Relaxed structures: P2/c MgWO4(010) on P41212 SiO2(100)

3 cells of MgWO4(010) on 2 of SiO2(100), with [001] along [010]; the film is strained by +1.0% and −1.9% in the plane and +0.8% along its normal. The learned potential PET-MAD placed the film on the substrate, for up to three pairs of terminations. DFT then relaxed up to 6 Å on each side of the interface, with the rest of the substrate held and the rest of the film rigid, and the same atoms of each slab alone.

The interface (24 Mg, 160 O, 32 Si and 24 W atoms), relaxed in r2SCAN+rVV10:
240
Lattice="4.9536 0 0 0 13.7105 0 0 0 56" pbc="T T F"
O 1.137 3.572 7.319
O 1.137 10.427 7.319
O 0.629 6.293 7.798
O 0.629 13.148 7.798
O 3.039 5.474 7.878
O 3.039 12.329 7.878
Si 1.492 4.84 8.082
Si 4.087 6.593 8.124
Si 1.492 11.696 8.082
Si 4.087 13.448 8.124
O 3.666 1.179 8.59
O 3.666 8.034 8.59
O 1.343 4.765 9.739
O 1.343 11.62 9.739
Si 3.437 1.758 10.115
Si 3.437 8.613 10.115
O 1.906 2.177 10.311
O 1.906 9.032 10.311
O 4.392 3.012 10.398
O 4.392 9.867 10.398
Si 0.978 3.47 10.621
Si 0.978 10.325 10.621
O 3.796 0.462 11.023
O 3.796 7.317 11.023
O 1.174 3.877 12.171
O 1.174 10.733 12.171
Si 3.989 0 12.566
Si 3.989 6.855 12.566
O 0.569 6.405 12.776
O 0.569 13.261 12.776
O 3.046 5.591 12.904
O 3.046 12.447 12.904
Si 1.513 5.141 13.114
Si 1.513 11.997 13.114
O 3.651 1.264 13.51
O 3.651 8.119 13.51
O 1.302 4.691 14.647
O 1.302 11.547 14.647
Si 3.441 1.714 15.043
Si 3.441 8.569 15.043
O 1.908 2.164 15.253
O 1.908 9.019 15.253
O 4.385 2.978 15.381
O 4.385 9.833 15.381
Si 0.964 3.428 15.591
Si 0.964 10.283 15.591
O 3.779 0.45 15.986
O 3.779 7.305 15.986
O 1.174 3.877 17.124
O 1.174 10.733 17.124
Si 3.989 0 17.52
Si 3.989 6.855 17.52
O 0.569 6.405 17.73
O 0.569 13.261 17.73
O 3.046 5.591 17.858
O 3.046 12.447 17.858
Si 1.513 5.141 18.068
Si 1.513 11.997 18.068
O 3.651 1.264 18.463
O 3.651 8.119 18.463
O 1.302 4.691 19.601
O 1.302 11.547 19.601
Si 3.441 1.714 19.996
Si 3.441 8.569 19.996
O 1.908 2.164 20.206
O 1.908 9.019 20.206
O 4.385 2.978 20.335
O 4.385 9.833 20.335
Si 0.964 3.428 20.545
Si 0.964 10.283 20.545
O 3.732 0.441 20.934
O 3.902 7.266 20.853
O 1.089 3.88 22.091
O 1.188 10.74 22.081
Si 3.92 6.868 22.423
Si 4.007 -0.001 22.453
O 0.609 13.292 22.561
O 2.943 5.613 22.657
O 3.071 12.448 22.827
O 0.429 6.352 22.921
Si 1.472 5.119 23.047
Si 1.522 12.036 22.988
O 3.365 8.211 23.126
O 3.744 1.252 23.451
O 1.18 11.67 24.534
O 1.591 4.529 24.572
Si 3.11 8.694 24.657
O 3.962 10.113 24.81
O 1.534 9.125 24.862
Si 4.214 1.327 25.009
O 0.704 2.113 25.018
Si 0.554 10.346 25.203
Si 1.731 3.232 25.5
O 3.609 7.589 25.637
O 3.212 2.523 25.691
O 4.107 13.66 25.748
O 0.402 10.659 26.869
O 1.706 3.822 27.084
Mg 3.679 12.364 27.103
O 0.253 6.146 27.271
O 1.815 13.029 27.278
O 0.289 1.662 27.525
Mg 3.551 7.348 27.48
O 1.8 8.374 27.459
Mg 3.546 2.653 27.73
W 1.034 5.087 28.367
W 1.081 9.655 28.36
W 1.072 0.388 28.454
O 2.632 5.981 28.704
O 4.419 8.653 28.742
O 2.592 10.652 28.737
O 4.459 4.005 28.804
O 4.453 13.097 28.831
O 2.638 1.423 28.901
O 2.03 3.963 29.994
O 0.19 6 29.98
O 1.959 8.62 30.026
O 0.148 10.618 29.975
O 0.135 1.413 30.138
O 1.972 13.128 30.09
W 3.555 4.953 30.427
W 3.539 9.589 30.396
W 3.547 0.411 30.496
Mg 1.1 2.682 31.329
Mg 1.072 7.315 31.299
Mg 1.063 11.845 31.322
O 2.813 6.183 31.496
O 4.287 8.407 31.517
O 2.812 10.755 31.543
O 2.811 1.6 31.624
O 4.318 3.837 31.576
O 4.29 12.928 31.606
O 0.348 1.594 32.963
O 1.808 3.825 32.964
O 0.348 6.164 32.963
O 1.808 8.395 32.964
O 0.348 10.735 32.963
O 1.808 12.965 32.964
Mg 3.553 2.706 33.226
Mg 3.553 7.277 33.226
Mg 3.553 11.847 33.226
W 1.075 0.423 34.101
W 1.075 4.993 34.101
W 1.075 9.563 34.101
O 2.637 1.434 34.517
O 4.468 3.982 34.513
O 2.637 6.004 34.517
O 4.468 8.552 34.513
O 2.637 10.575 34.517
O 4.468 13.122 34.513
O 0.161 1.432 35.731
O 1.99 3.981 35.732
O 0.161 6.002 35.731
O 1.99 8.552 35.732
O 0.161 10.572 35.731
O 1.99 13.122 35.732
W 3.552 0.423 36.145
W 3.552 4.994 36.145
W 3.552 9.564 36.145
Mg 1.076 2.707 37.02
Mg 1.076 7.277 37.02
Mg 1.076 11.848 37.02
O 2.825 1.593 37.284
O 4.284 3.825 37.282
O 2.825 6.163 37.284
O 4.284 8.395 37.282
O 2.825 10.733 37.284
O 4.284 12.965 37.282
O 0.348 1.594 38.659
O 1.808 3.825 38.659
O 0.348 6.164 38.659
O 1.808 8.395 38.659
O 0.348 10.735 38.659
O 1.808 12.965 38.659
Mg 3.553 2.706 38.922
Mg 3.553 7.277 38.922
Mg 3.553 11.847 38.922
W 1.075 0.423 39.797
W 1.075 4.993 39.797
W 1.075 9.563 39.797
O 2.637 1.434 40.213
O 4.468 3.982 40.209
O 2.637 6.004 40.213
O 4.468 8.552 40.209
O 2.637 10.575 40.213
O 4.468 13.122 40.209
O 0.161 1.432 41.427
O 1.99 3.981 41.428
O 0.161 6.002 41.427
O 1.99 8.552 41.428
O 0.161 10.572 41.427
O 1.99 13.122 41.428
W 3.552 0.423 41.84
W 3.552 4.994 41.84
W 3.552 9.564 41.84
Mg 1.076 2.707 42.716
Mg 1.076 7.277 42.716
Mg 1.076 11.848 42.716
O 2.825 1.593 42.98
O 4.284 3.825 42.978
O 2.825 6.163 42.98
O 4.284 8.395 42.978
O 2.825 10.733 42.98
O 4.284 12.965 42.978
O 0.325 1.601 44.349
O 1.828 3.818 44.349
O 0.325 6.171 44.349
O 1.828 8.389 44.349
O 0.325 10.741 44.349
O 1.828 12.959 44.349
Mg 3.552 2.707 44.64
Mg 3.552 7.277 44.64
Mg 3.552 11.847 44.64
W 1.075 0.424 45.462
W 1.075 4.994 45.462
W 1.075 9.564 45.462
O 2.599 1.441 45.925
O 4.502 3.98 45.922
O 2.599 6.011 45.925
O 4.502 8.55 45.922
O 2.599 10.581 45.925
O 4.502 13.121 45.922
O 0.107 1.446 47.107
O 2.04 3.972 47.108
O 0.107 6.016 47.107
O 2.04 8.543 47.108
O 0.107 10.586 47.107
O 2.04 13.113 47.108
W 3.552 0.422 47.62
W 3.552 4.993 47.62
W 3.552 9.563 47.62
Mg 1.075 2.707 48.18
Mg 1.075 7.277 48.18
Mg 1.075 11.848 48.18
O 2.662 1.529 48.693
O 4.446 3.888 48.691
O 2.662 6.099 48.693
O 4.446 8.458 48.691
O 2.662 10.669 48.693
O 4.446 13.028 48.691

The strained slab of P2/c MgWO4(010) alone (24 Mg, 96 O and 24 W atoms), relaxed in r2SCAN+rVV10:
144
Lattice="4.9536 0 0 0 13.7105 0 0 0 34.56" pbc="T T F"
O 0.188 1.533 6.555
O 1.954 3.891 6.556
O 0.188 6.103 6.555
O 1.954 8.461 6.556
O 0.189 10.673 6.555
O 1.954 13.031 6.556
Mg 3.548 2.712 7.049
Mg 3.548 7.282 7.049
Mg 3.548 11.852 7.049
W 1.071 0.427 7.633
W 1.071 4.997 7.633
W 1.071 9.568 7.633
O 2.586 1.452 8.135
O 4.51 3.973 8.135
O 2.586 6.022 8.135
O 4.51 8.543 8.135
O 2.586 10.592 8.135
O 4.51 13.113 8.135
O 0.129 1.439 9.324
O 2.012 3.986 9.325
O 0.129 6.009 9.324
O 2.012 8.556 9.325
O 0.129 10.579 9.324
O 2.012 13.126 9.325
W 3.547 0.427 9.774
W 3.547 4.997 9.774
W 3.547 9.568 9.774
Mg 1.071 2.713 10.61
Mg 1.071 7.283 10.61
Mg 1.071 11.853 10.61
O 2.799 1.604 10.89
O 4.296 3.821 10.89
O 2.799 6.174 10.89
O 4.296 8.391 10.89
O 2.799 10.744 10.89
O 4.296 12.961 10.89
O 0.342 1.599 12.272
O 1.802 3.829 12.273
O 0.342 6.169 12.272
O 1.802 8.399 12.273
O 0.342 10.739 12.272
O 1.802 12.969 12.273
Mg 3.547 2.711 12.535
Mg 3.547 7.281 12.535
Mg 3.547 11.851 12.535
W 1.069 0.427 13.41
W 1.069 4.997 13.41
W 1.069 9.567 13.41
O 2.631 1.439 13.826
O 4.462 3.986 13.822
O 2.631 6.009 13.826
O 4.462 8.556 13.822
O 2.631 10.579 13.826
O 4.462 13.127 13.822
O 0.155 1.436 15.04
O 1.984 3.986 15.041
O 0.155 6.006 15.04
O 1.984 8.556 15.041
O 0.155 10.577 15.04
O 1.984 13.126 15.041
W 3.546 0.428 15.454
W 3.546 4.998 15.454
W 3.546 9.568 15.454
Mg 1.07 2.712 16.329
Mg 1.07 7.282 16.329
Mg 1.07 11.852 16.329
O 2.819 1.597 16.593
O 4.278 3.829 16.591
O 2.819 6.168 16.593
O 4.278 8.399 16.591
O 2.819 10.738 16.593
O 4.278 12.969 16.591
O 0.342 1.599 17.968
O 1.802 3.829 17.968
O 0.342 6.169 17.968
O 1.802 8.399 17.968
O 0.342 10.739 17.968
O 1.802 12.969 17.968
Mg 3.547 2.711 18.231
Mg 3.547 7.281 18.231
Mg 3.547 11.851 18.231
W 1.069 0.427 19.106
W 1.069 4.997 19.106
W 1.069 9.567 19.106
O 2.631 1.439 19.522
O 4.462 3.986 19.518
O 2.631 6.009 19.522
O 4.462 8.556 19.518
O 2.631 10.579 19.522
O 4.462 13.127 19.518
O 0.155 1.436 20.736
O 1.984 3.986 20.736
O 0.155 6.006 20.736
O 1.984 8.556 20.736
O 0.155 10.577 20.736
O 1.984 13.126 20.736
W 3.546 0.428 21.149
W 3.546 4.998 21.149
W 3.546 9.568 21.149
Mg 1.07 2.712 22.025
Mg 1.07 7.282 22.025
Mg 1.07 11.852 22.025
O 2.819 1.597 22.289
O 4.278 3.829 22.287
O 2.819 6.168 22.289
O 4.278 8.399 22.287
O 2.819 10.738 22.289
O 4.278 12.969 22.287
O 0.319 1.605 23.658
O 1.822 3.823 23.658
O 0.319 6.175 23.658
O 1.822 8.393 23.658
O 0.319 10.745 23.658
O 1.822 12.963 23.658
Mg 3.546 2.711 23.949
Mg 3.546 7.281 23.949
Mg 3.546 11.852 23.949
W 1.069 0.428 24.771
W 1.069 4.998 24.771
W 1.069 9.568 24.771
O 2.593 1.445 25.234
O 4.496 3.985 25.231
O 2.593 6.015 25.234
O 4.496 8.555 25.231
O 2.593 10.585 25.234
O 4.496 13.125 25.231
O 0.101 1.45 26.416
O 2.034 3.977 26.416
O 0.101 6.02 26.416
O 2.034 8.547 26.416
O 0.101 10.59 26.416
O 2.034 13.117 26.416
W 3.546 0.427 26.929
W 3.546 4.997 26.929
W 3.546 9.567 26.929
Mg 1.069 2.711 27.489
Mg 1.069 7.282 27.489
Mg 1.069 11.852 27.489
O 2.656 1.533 28.002
O 4.44 3.892 28
O 2.656 6.103 28.002
O 4.44 8.462 28
O 2.656 10.673 28.002
O 4.44 13.032 28

The interface (24 Mg, 160 O, 32 Si and 24 W atoms), relaxed in r2SCAN+rVV10:
240
Lattice="4.9536 0 0 0 13.7105 0 0 0 57.6" pbc="T T F"
O 3.676 0.324 6.896
O 3.676 7.179 6.896
Si 3.956 0.175 8.373
Si 3.956 7.031 8.373
O 0.573 6.581 8.842
O 0.573 13.436 8.842
O 3.128 5.717 9.155
O 3.128 12.572 9.155
O 3.649 1.395 9.443
Si 1.604 5.606 9.447
O 3.649 8.251 9.443
Si 1.604 12.461 9.447
O 1.16 4.533 10.496
O 1.16 11.389 10.496
Si 3.381 1.703 10.981
Si 3.381 8.559 10.981
O 1.815 2.079 11.215
O 1.815 8.934 11.215
O 4.274 2.967 11.461
O 4.274 9.822 11.461
Si 0.876 3.332 11.572
Si 0.876 10.187 11.572
O 3.744 0.414 11.895
O 3.744 7.269 11.895
O 1.174 3.877 13.046
O 1.174 10.733 13.046
Si 3.989 0 13.441
Si 3.989 6.855 13.441
O 0.569 6.405 13.651
O 0.569 13.261 13.651
O 3.046 5.591 13.779
O 3.046 12.447 13.779
Si 1.513 5.141 13.989
Si 1.513 11.997 13.989
O 3.651 1.264 14.385
O 3.651 8.119 14.385
O 1.302 4.691 15.523
O 1.302 11.547 15.523
Si 3.441 1.714 15.918
Si 3.441 8.569 15.918
O 1.908 2.164 16.128
O 1.908 9.019 16.128
O 4.385 2.978 16.256
O 4.385 9.833 16.256
Si 0.964 3.428 16.466
Si 0.964 10.283 16.466
O 3.779 0.45 16.861
O 3.779 7.305 16.861
O 1.174 3.877 17.999
O 1.174 10.733 17.999
Si 3.989 0 18.395
Si 3.989 6.855 18.395
O 0.569 6.405 18.605
O 0.569 13.261 18.605
O 3.046 5.591 18.733
O 3.046 12.447 18.733
Si 1.513 5.141 18.943
Si 1.513 11.997 18.943
O 3.651 1.264 19.338
O 3.651 8.119 19.338
O 1.302 4.691 20.476
O 1.302 11.547 20.476
Si 3.441 1.714 20.872
Si 3.441 8.569 20.872
O 1.908 2.164 21.082
O 1.908 9.019 21.082
O 4.385 2.978 21.21
O 4.385 9.833 21.21
Si 0.964 3.428 21.42
Si 0.964 10.283 21.42
O 3.795 7.334 21.841
O 3.773 0.648 22.05
O 1.226 10.695 22.948
O 1.138 3.851 22.952
Si 4.046 6.713 23.297
O 0.795 13.278 23.298
O 3.281 12.278 23.439
O 3.108 5.451 23.544
O 0.649 6.394 23.497
Si 4.174 13.65 23.46
Si 1.714 12.033 23.728
Si 1.561 5.088 23.88
O 3.582 7.844 24.421
O 3.964 0.61 24.914
O 1.511 11.715 25.287
O 1.36 4.736 25.409
Si 4.058 8.925 25.442
O 2.073 2.156 25.519
O 0.631 9.212 25.483
O 4.572 2.915 25.994
Si 3.521 1.707 26.076
Si 1.172 3.327 26.244
O 3.009 9.779 26.182
Si 1.482 10.443 26.267
O 0.881 10.714 27.639
O 3.458 1.208 27.668
O 1.689 3.482 27.696
O 4.807 13.013 28.69
O 4.175 4.286 28.781
O 2.654 6.563 28.753
O 4.561 8.632 28.767
O 3.165 11.001 28.832
Mg 1.413 11.865 29.08
Mg 0.849 3.39 29.323
W 3.871 0.529 29.423
Mg 1.173 7.651 29.436
W 3.491 5.471 29.865
W 3.843 9.8 29.899
O 2.272 13.478 29.922
O 0.238 1.718 30.008
O 2.034 4.392 30.434
O 0.122 6.358 30.384
O 2.259 8.901 30.398
O 0.401 10.862 30.411
O 2.677 1.832 31.254
O 4.631 13.486 31.275
O 4.579 4.287 31.524
O 2.637 6.396 31.575
O 4.722 8.869 31.573
O 2.829 10.938 31.568
W 1.22 0.823 31.752
W 1.119 5.312 32.025
W 1.293 9.972 32.018
Mg 3.617 3.012 32.73
Mg 3.745 12.27 32.737
Mg 3.674 7.645 32.814
O 0.432 1.917 32.915
O 1.988 13.363 32.861
O 1.928 4.147 33.115
O 0.402 6.52 33.127
O 1.983 8.749 33.129
O 0.484 11.144 33.103
O 2.949 1.957 34.445
O 4.409 4.187 34.445
O 2.949 6.527 34.445
O 4.409 8.757 34.445
O 2.949 11.097 34.445
O 4.409 13.327 34.445
Mg 1.2 3.069 34.707
Mg 1.2 7.639 34.707
Mg 1.2 12.209 34.707
W 3.676 0.785 35.583
W 3.676 5.355 35.583
W 3.676 9.925 35.583
O 0.285 1.797 35.999
O 2.115 4.344 35.995
O 0.285 6.367 35.999
O 2.115 8.914 35.995
O 0.285 10.937 35.999
O 2.115 13.485 35.995
O 2.762 1.794 37.212
O 4.591 4.344 37.213
O 2.762 6.364 37.212
O 4.591 8.914 37.213
O 2.762 10.935 37.212
O 4.591 13.484 37.213
W 1.199 0.786 37.626
W 1.199 5.356 37.626
W 1.199 9.926 37.626
Mg 3.677 3.069 38.502
Mg 3.677 7.64 38.502
Mg 3.677 12.21 38.502
O 0.472 1.955 38.766
O 1.931 4.187 38.763
O 0.472 6.526 38.766
O 1.931 8.757 38.763
O 0.472 11.096 38.766
O 1.931 13.327 38.763
O 2.949 1.957 40.141
O 4.409 4.187 40.141
O 2.949 6.527 40.141
O 4.409 8.757 40.141
O 2.949 11.097 40.141
O 4.409 13.327 40.141
Mg 1.2 3.069 40.403
Mg 1.2 7.639 40.403
Mg 1.2 12.209 40.403
W 3.676 0.785 41.279
W 3.676 5.355 41.279
W 3.676 9.925 41.279
O 0.285 1.797 41.695
O 2.115 4.344 41.691
O 0.285 6.367 41.695
O 2.115 8.914 41.691
O 0.285 10.937 41.695
O 2.115 13.485 41.691
O 2.762 1.794 42.908
O 4.591 4.344 42.909
O 2.762 6.364 42.908
O 4.591 8.914 42.909
O 2.762 10.935 42.908
O 4.591 13.484 42.909
W 1.199 0.786 43.322
W 1.199 5.356 43.322
W 1.199 9.926 43.322
Mg 3.677 3.069 44.198
Mg 3.677 7.64 44.198
Mg 3.677 12.21 44.198
O 0.472 1.955 44.461
O 1.931 4.187 44.459
O 0.472 6.526 44.461
O 1.931 8.757 44.459
O 0.472 11.096 44.461
O 1.931 13.327 44.459
O 2.927 1.963 45.83
O 4.429 4.181 45.831
O 2.927 6.533 45.83
O 4.429 8.751 45.831
O 2.927 11.103 45.83
O 4.429 13.321 45.831
Mg 1.2 3.069 46.121
Mg 1.2 7.639 46.121
Mg 1.2 12.21 46.121
W 3.676 0.786 46.944
W 3.676 5.356 46.944
W 3.676 9.926 46.944
O 0.246 1.803 47.406
O 2.149 4.343 47.403
O 0.246 6.373 47.406
O 2.149 8.913 47.403
O 0.246 10.943 47.406
O 2.149 13.483 47.403
O 2.708 1.808 48.588
O 4.641 4.335 48.589
O 2.708 6.378 48.588
O 4.641 8.905 48.589
O 2.708 10.948 48.588
O 4.641 13.475 48.589
W 1.199 0.785 49.102
W 1.199 5.355 49.102
W 1.199 9.925 49.102
Mg 3.677 3.069 49.662
Mg 3.677 7.64 49.662
Mg 3.677 12.21 49.662
O 0.309 1.891 50.175
O 2.093 4.25 50.172
O 0.309 6.461 50.175
O 2.093 8.82 50.172
O 0.309 11.031 50.175
O 2.093 13.39 50.172
